Relaxed structures from a DFT study of TiBr4 adsorbed on bare W(110)

They can include metastable forms and reference structures, such as a clean host or a free molecule. Learned potentials proposed many of the starting structures, and made any amorphous part.

A slab (Br4TiW64), relaxed in r2SCAN+rVV10 with the first 32 atoms held:
69
Lattice="10.9511 0 0 -3.6504 10.3248 0 0 0 28" pbc="T T F"
W 0.913 1.291 5
W 3.65 1.291 5
W 6.388 1.291 5
W 9.126 1.291 5
W 0 3.872 5
W 2.738 3.872 5
W 5.476 3.872 5
W 8.213 3.872 5
W -0.913 6.453 5
W 1.825 6.453 5
W 4.563 6.453 5
W 7.301 6.453 5
W -1.825 9.034 5
W 0.913 9.034 5
W 3.65 9.034 5
W 6.388 9.034 5
W 0 0 7.235
W 2.738 0 7.235
W 5.476 0 7.235
W 8.213 0 7.235
W -0.913 2.581 7.235
W 1.825 2.581 7.235
W 4.563 2.581 7.235
W 7.301 2.581 7.235
W -1.825 5.162 7.235
W 0.913 5.162 7.235
W 3.65 5.162 7.235
W 6.388 5.162 7.235
W -2.738 7.744 7.235
W 0 7.744 7.235
W 2.738 7.744 7.235
W 5.476 7.744 7.235
W 0.926 1.286 9.473
W 3.659 1.29 9.486
W 6.398 1.312 9.464
W 9.129 1.291 9.477
W 0 3.87 9.482
W 2.737 3.872 9.477
W 5.475 3.874 9.482
W 8.213 3.872 9.463
W -0.923 6.432 9.463
W 1.816 6.454 9.486
W 4.549 6.458 9.473
W 7.297 6.453 9.478
W -1.821 9.028 9.478
W 0.913 9.034 9.458
W 3.646 9.04 9.478
W 6.388 9.034 9.476
W 0.004 0.006 11.636
W 5.501 0.003 11.644
W 1.819 2.571 11.629
W 7.326 2.571 11.639
W 10.037 2.559 11.629
W 3.656 5.172 11.629
W 6.389 5.185 11.629
W 9.101 5.173 11.638
W -0.026 7.74 11.643
W 5.471 7.737 11.636
W 8.161 7.769 11.629
W 4.615 10.3 11.629
W 4.514 2.632 11.661
W 0.961 5.112 11.661
W 2.739 7.778 11.751
W -0.914 10.29 11.752
Br 5.849 1.699 13.762
Br -0.372 6.048 13.764
Ti 0.912 9.033 13.75
Br 2.602 0.08 14.465
Br 2.874 7.663 14.464

A slab (Br4TiW64), relaxed in rev-vdW-DF2 with the first 32 atoms held:
69
Lattice="10.9873 0 0 -3.6624 10.3589 0 0 0 28.0924" pbc="T T F"
W 0.916 1.295 5.016
W 3.662 1.295 5.016
W 6.409 1.295 5.016
W 9.156 1.295 5.016
W 0 3.885 5.016
W 2.747 3.885 5.016
W 5.494 3.885 5.016
W 8.24 3.885 5.016
W -0.916 6.474 5.016
W 1.831 6.474 5.016
W 4.578 6.474 5.016
W 7.325 6.474 5.016
W -1.831 9.064 5.016
W 0.916 9.064 5.016
W 3.662 9.064 5.016
W 6.409 9.064 5.016
W 0 0 7.259
W 2.747 0 7.259
W 5.494 0 7.259
W 8.24 0 7.259
W -0.916 2.59 7.259
W 1.831 2.59 7.259
W 4.578 2.59 7.259
W 7.325 2.59 7.259
W -1.831 5.179 7.259
W 0.916 5.179 7.259
W 3.662 5.179 7.259
W 6.409 5.179 7.259
W -2.747 7.77 7.259
W 0 7.77 7.259
W 2.747 7.77 7.259
W 5.494 7.77 7.259
W 0.924 1.306 9.508
W 3.654 1.283 9.508
W 6.412 1.292 9.517
W 9.153 1.298 9.517
W -0.012 3.89 9.511
W 2.745 3.877 9.508
W 5.472 3.862 9.49
W 8.239 3.879 9.509
W -0.923 6.477 9.511
W 1.839 6.472 9.511
W 4.573 6.455 9.486
W 7.33 6.493 9.486
W -1.829 9.072 9.508
W 0.928 9.058 9.511
W 3.664 9.069 9.509
W 6.431 9.086 9.49
W 6.364 5.134 11.619
W 5.54 7.816 11.618
W 0.023 0.001 11.689
W 8.183 0.038 11.72
W -0.922 2.61 11.678
W 1.837 2.606 11.672
W 4.556 2.59 11.689
W 7.382 2.552 11.72
W -1.815 5.173 11.713
W 0.901 5.177 11.656
W 3.647 5.213 11.725
W -2.732 7.736 11.724
W 0.014 7.77 11.657
W 2.73 7.775 11.715
W -0.921 10.343 11.672
W 1.838 10.338 11.679
Ti 5.949 6.476 13.755
Br 6.124 3.515 13.888
Br 5.779 9.439 13.889
Br 3.384 6.341 14.228
Br 8.508 6.628 14.237

A slab (Br4TiW64), relaxed in vdW-DF2 with the first 32 atoms held:
69
Lattice="11.2424 0 0 -3.7475 10.5994 0 0 0 28.7448" pbc="T T F"
W 0.937 1.325 5.133
W 3.747 1.325 5.133
W 6.558 1.325 5.133
W 9.369 1.325 5.133
W 0 3.975 5.133
W 2.811 3.975 5.133
W 5.622 3.975 5.133
W 8.431 3.975 5.133
W -0.937 6.625 5.133
W 1.873 6.625 5.133
W 4.684 6.625 5.133
W 7.495 6.625 5.133
W -1.874 9.274 5.133
W 0.937 9.274 5.133
W 3.747 9.274 5.133
W 6.558 9.274 5.133
W 0 0 7.428
W 2.811 0 7.428
W 5.622 0 7.428
W 8.431 0 7.428
W -0.937 2.65 7.428
W 1.873 2.65 7.428
W 4.684 2.65 7.428
W 7.495 2.65 7.428
W -1.874 5.299 7.428
W 0.937 5.299 7.428
W 3.747 5.299 7.428
W 6.558 5.299 7.428
W -2.811 7.95 7.428
W 0 7.95 7.428
W 2.811 7.95 7.428
W 5.622 7.95 7.428
W 0.938 1.329 9.732
W 3.746 1.321 9.733
W 6.572 1.314 9.726
W 9.355 1.336 9.726
W 0.002 3.978 9.719
W 2.808 3.976 9.729
W 5.611 3.966 9.725
W 8.428 3.973 9.729
W -0.953 6.633 9.741
W 1.889 6.616 9.741
W 4.694 6.599 9.732
W 7.486 6.65 9.731
W -1.872 9.273 9.729
W 0.935 9.271 9.719
W 3.751 9.276 9.729
W 6.569 9.283 9.726
W 0.03 0.027 11.909
W 4.654 2.622 11.909
W -0.925 2.662 11.932
W 1.867 2.66 11.943
W -1.84 5.29 11.911
W 0.939 5.289 11.937
W -0.002 7.96 11.937
W 2.777 7.96 11.911
W -0.931 10.589 11.943
W 1.862 10.588 11.932
W 8.399 0.029 11.997
W 7.528 2.622 11.997
W 6.538 5.266 11.95
W 5.641 7.982 11.951
W 3.747 5.298 12.073
W -2.81 7.95 12.073
Ti 6.09 6.623 14.215
Br 7.135 4.008 14.503
Br 5.043 9.237 14.501
Br 3.775 5.599 14.874
Br 8.404 7.647 14.874

A slab (Br4TiW64), relaxed in rev-vdW-DF2 with the first 32 atoms held:
69
Lattice="10.9873 0 0 -3.6624 10.3589 0 0 0 28.0924" pbc="T T F"
W 0.916 1.295 5.016
W 3.662 1.295 5.016
W 6.409 1.295 5.016
W 9.156 1.295 5.016
W 0 3.885 5.016
W 2.747 3.885 5.016
W 5.494 3.885 5.016
W 8.24 3.885 5.016
W -0.916 6.474 5.016
W 1.831 6.474 5.016
W 4.578 6.474 5.016
W 7.325 6.474 5.016
W -1.831 9.064 5.016
W 0.916 9.064 5.016
W 3.662 9.064 5.016
W 6.409 9.064 5.016
W 0 0 7.259
W 2.747 0 7.259
W 5.494 0 7.259
W 8.24 0 7.259
W -0.916 2.59 7.259
W 1.831 2.59 7.259
W 4.578 2.59 7.259
W 7.325 2.59 7.259
W -1.831 5.179 7.259
W 0.916 5.179 7.259
W 3.662 5.179 7.259
W 6.409 5.179 7.259
W -2.747 7.77 7.259
W 0 7.77 7.259
W 2.747 7.77 7.259
W 5.494 7.77 7.259
W 0.929 1.29 9.502
W 3.671 1.294 9.514
W 6.42 1.316 9.491
W 9.159 1.295 9.506
W 0.001 3.883 9.51
W 2.747 3.885 9.507
W 5.493 3.886 9.51
W 8.24 3.885 9.491
W -0.926 6.453 9.49
W 1.823 6.476 9.514
W 4.564 6.479 9.502
W 7.321 6.474 9.505
W -1.826 9.059 9.506
W 0.916 9.064 9.487
W 3.658 9.069 9.506
W 6.409 9.064 9.505
W 0.004 0.005 11.671
W 5.521 0.004 11.677
W 1.825 2.579 11.666
W 4.524 2.643 11.693
W 7.351 2.575 11.673
W 10.069 2.566 11.662
W 0.97 5.126 11.693
W 3.669 5.19 11.666
W 6.411 5.203 11.662
W 9.13 5.194 11.672
W -0.027 7.765 11.677
W 5.489 7.765 11.671
W 8.186 7.794 11.661
W 4.632 10.334 11.662
W 2.746 7.802 11.779
W -0.915 10.326 11.779
Br 5.855 1.734 13.812
Br -0.362 6.037 13.812
Ti 0.911 9.066 13.78
Br 2.604 0.076 14.494
Br 2.881 7.697 14.493

A slab (Br4TiW64), relaxed in vdW-DF2 with the first 32 atoms held:
69
Lattice="11.2424 0 0 -3.7475 10.5994 0 0 0 28.7448" pbc="T T F"
W 0.937 1.325 5.133
W 3.747 1.325 5.133
W 6.558 1.325 5.133
W 9.369 1.325 5.133
W 0 3.975 5.133
W 2.811 3.975 5.133
W 5.622 3.975 5.133
W 8.431 3.975 5.133
W -0.937 6.625 5.133
W 1.873 6.625 5.133
W 4.684 6.625 5.133
W 7.495 6.625 5.133
W -1.874 9.274 5.133
W 0.937 9.274 5.133
W 3.747 9.274 5.133
W 6.558 9.274 5.133
W 0 0 7.428
W 2.811 0 7.428
W 5.622 0 7.428
W 8.431 0 7.428
W -0.937 2.65 7.428
W 1.873 2.65 7.428
W 4.684 2.65 7.428
W 7.495 2.65 7.428
W -1.874 5.299 7.428
W 0.937 5.299 7.428
W 3.747 5.299 7.428
W 6.558 5.299 7.428
W -2.811 7.95 7.428
W 0 7.95 7.428
W 2.811 7.95 7.428
W 5.622 7.95 7.428
W 0.952 1.319 9.725
W 3.754 1.325 9.74
W 6.569 1.349 9.716
W 9.371 1.327 9.726
W 0.001 3.974 9.733
W 2.81 3.975 9.726
W 5.62 3.975 9.733
W 8.432 3.975 9.718
W -0.947 6.601 9.715
W 1.867 6.625 9.74
W 4.669 6.63 9.725
W 7.493 6.623 9.726
W -1.869 9.27 9.73
W 0.937 9.274 9.732
W 3.742 9.279 9.73
W 6.558 9.275 9.725
W 0.002 0.001 11.94
W 1.868 2.639 11.933
W 7.527 2.629 11.946
W 10.298 2.619 11.927
W 3.753 5.312 11.933
W 6.566 5.33 11.927
W 9.336 5.32 11.946
W 5.619 7.949 11.939
W 8.386 7.978 11.932
W 4.731 10.571 11.932
W 5.648 -0.001 11.961
W 4.625 2.707 11.97
W 0.996 5.243 11.97
W -0.027 7.95 11.961
W 2.816 7.981 12.054
W -0.942 10.567 12.054
Ti 0.937 9.273 14.115
Br 6.01 1.948 14.236
Br -0.384 6.011 14.234
Br 2.703 0.026 14.943
Br 2.923 7.929 14.946
